Relaxed structures from a DFT study of one Mo atom on free-standing monolayer h-BN with a six-atom hole (one ring)

They can include metastable forms and reference structures, such as a clean host or a free molecule. Learned potentials proposed many of the starting structures, and made any amorphous part.

A slab (B33MoN33, net moment 2 μB), relaxed in r2SCAN+rVV10:
67
Lattice="14.9964 0 0 -7.4982 12.9873 0 0 0 14" pbc="T T F"
Mo 14.263 0.036 7
N 3.773 0.692 7.015
N 6.251 0.716 7.033
N 8.73 0.721 7.041
N 11.208 0.728 7.034
B 5.041 1.448 7.012
B 7.498 1.444 7.032
B 9.974 1.448 7.039
B 12.461 1.409 7.025
B 2.809 1.61 6.989
N -0.018 2.745 6.991
N 12.483 2.846 7.027
N 2.482 2.903 6.963
N 4.997 2.893 6.986
N 7.489 2.892 7.018
N 9.98 2.889 7.037
B -1.22 3.518 7.01
B 1.14 3.544 6.975
B 3.767 3.643 6.966
B 6.254 3.622 6.993
B 8.742 3.615 7.024
B 11.244 3.589 7.033
N -1.252 5.003 7.013
N 1.229 5.015 6.974
N 11.242 5.037 7.031
N 3.743 5.063 6.956
N 6.241 5.064 6.976
N 8.739 5.059 7.013
B -2.493 5.744 7.026
B -0.018 5.744 6.997
B 2.468 5.763 6.965
B 4.994 5.791 6.962
B 7.496 5.783 6.991
B 10 5.769 7.024
N -2.504 7.199 7.032
N -0.006 7.197 7.007
N 2.494 7.214 6.971
N 4.993 7.233 6.961
N 7.49 7.233 6.986
N 9.993 7.217 7.024
B -3.748 7.942 7.033
B -1.254 7.922 7.027
B 1.237 7.93 6.996
B 6.239 7.947 6.972
B 8.751 7.936 7.007
B 3.741 7.964 6.969
N -3.76 9.386 7.038
N -1.253 9.367 7.039
N 1.247 9.374 7.012
N 3.76 9.414 6.981
N 6.237 9.415 6.976
N 8.749 9.399 7.011
B 7.498 9.984 6.996
B -2.505 10.09 7.043
B -0.006 10.09 7.032
B 2.495 10.11 7.005
B -4.998 10.18 7.027
B 4.999 10.204 6.984
N -2.511 11.533 7.044
N -0.007 11.537 7.042
N 2.501 11.548 7.023
N -5.06 11.582 7.025
N 5.057 11.634 6.998
B -3.813 12.195 7.03
B -1.262 12.246 7.042
B 1.247 12.261 7.037
B 3.77 12.272 7.019

A slab (B33MoN33, net moment 2 μB), relaxed in r2SCAN+rVV10:
67
Lattice="14.9964 0 0 -7.4982 12.9873 0 0 0 14" pbc="T T F"
Mo 14.275 0.037 0.017
N 3.785 0.693 0.034
N 6.263 0.716 0.031
N 8.742 0.722 0.024
N 11.22 0.729 0.018
B 5.053 1.449 0.033
B 7.51 1.445 0.026
B 9.986 1.449 0.018
B 12.473 1.41 0.014
B 2.821 1.611 0.033
N -0.006 2.746 0.019
N 12.495 2.847 0.009
N 2.494 2.904 0.032
N 5.009 2.893 0.031
N 7.501 2.893 0.022
N 9.992 2.89 0.012
B -1.208 3.519 0.013
B 1.152 3.545 0.024
B 3.779 3.644 0.031
B 6.266 3.623 0.025
B 8.754 3.616 0.013
B 11.256 3.59 0.008
N -1.24 5.004 0.012
N 1.241 5.016 0.023
N 11.254 5.038 0.004
N 3.755 5.064 0.028
N 6.253 5.065 0.02
N 8.751 5.06 0.008
B -2.481 5.745 0.007
B -0.006 5.745 0.018
B 2.48 5.764 0.026
B 5.006 5.792 0.024
B 7.507 5.784 0.012
B 10.012 5.77 0.004
N -2.492 7.2 0.008
N 0.006 7.197 0.019
N 2.506 7.215 0.026
N 5.005 7.234 0.022
N 7.502 7.233 0.01
N 10.005 7.218 0.003
B -3.736 7.943 0.006
B -1.242 7.923 0.016
B 1.249 7.931 0.024
B 6.251 7.948 0.016
B 8.763 7.936 0.005
B 3.753 7.965 0.025
N -3.748 9.386 0.011
N -1.241 9.367 0.02
N 1.259 9.375 0.027
N 3.772 9.414 0.025
N 6.249 9.416 0.016
N 8.761 9.4 0.006
B 7.51 9.985 0.011
B -2.493 10.091 0.019
B 0.006 10.091 0.025
B 2.507 10.111 0.027
B -4.986 10.181 0.011
B 5.011 10.205 0.022
N -2.499 11.534 0.025
N 0.005 11.538 0.028
N 2.513 11.549 0.027
N -5.048 11.583 0.019
N 5.069 11.635 0.022
B -3.801 12.196 0.026
B -1.25 12.247 0.029
B 1.259 12.262 0.027
B 3.782 12.272 0.022

A slab (B33MoN33, net moment 2 μB), relaxed in r2SCAN+rVV10:
67
Lattice="14.9964 0 0 -7.4982 12.9873 0 0 0 14" pbc="T T F"
N 3.752 0.704 7
N 6.253 0.716 7.001
N 8.757 0.713 7.001
N 11.268 0.7 6.999
B 5.035 1.446 6.999
B 7.509 1.436 7
B 9.998 1.435 6.999
B 12.391 1.507 6.997
B 2.795 1.634 6.996
N -0.001 2.82 6.992
N 2.482 2.927 6.992
N 5 2.888 6.997
N 7.502 2.879 7
N 10.005 2.877 6.999
N 12.511 2.883 6.996
B -1.185 3.575 6.994
B 1.153 3.594 6.992
B 3.771 3.648 6.994
B 6.26 3.611 6.999
B 8.753 3.606 7
B 11.244 3.617 6.998
N -1.254 5.045 6.996
N 6.245 5.046 7
N 8.747 5.044 7.002
N 1.231 5.052 6.993
N 3.741 5.062 6.995
N 11.243 5.052 7
B -2.498 5.776 6.999
B -0.016 5.779 6.995
B 2.473 5.777 6.995
B 4.996 5.777 6.999
B 7.498 5.769 7.003
B 9.993 5.782 7.003
N -2.519 7.225 7.002
N -0.016 7.225 6.999
N 2.486 7.219 6.998
N 4.986 7.206 7.001
N 7.488 7.205 7.005
N 9.98 7.223 7.006
B -1.269 7.946 7.002
B 1.234 7.943 6.999
B 3.74 7.942 7
B 6.237 7.919 7.004
B 8.727 7.949 7.007
B -3.774 7.962 7.005
N 6.231 9.349 7.005
N -3.795 9.408 7.007
N -1.273 9.389 7.004
N 1.24 9.386 7.002
N 3.749 9.385 7.002
N 8.703 9.394 7.008
B -2.537 10.106 7.006
B -0.016 10.1 7.003
B 2.501 10.099 7.002
B 5.01 10.122 7.003
B 7.447 10.093 7.006
B -5.065 10.177 7.008
N -2.545 11.55 7.005
N -0.007 11.546 7.003
N 2.53 11.542 7.002
N -5.133 11.605 7.006
N 5.102 11.556 7.002
B -3.863 12.208 7.004
B -1.277 12.249 7.003
B 3.834 12.221 7.001
B 1.265 12.251 7.002
Mo 7.159 12.34 7.003
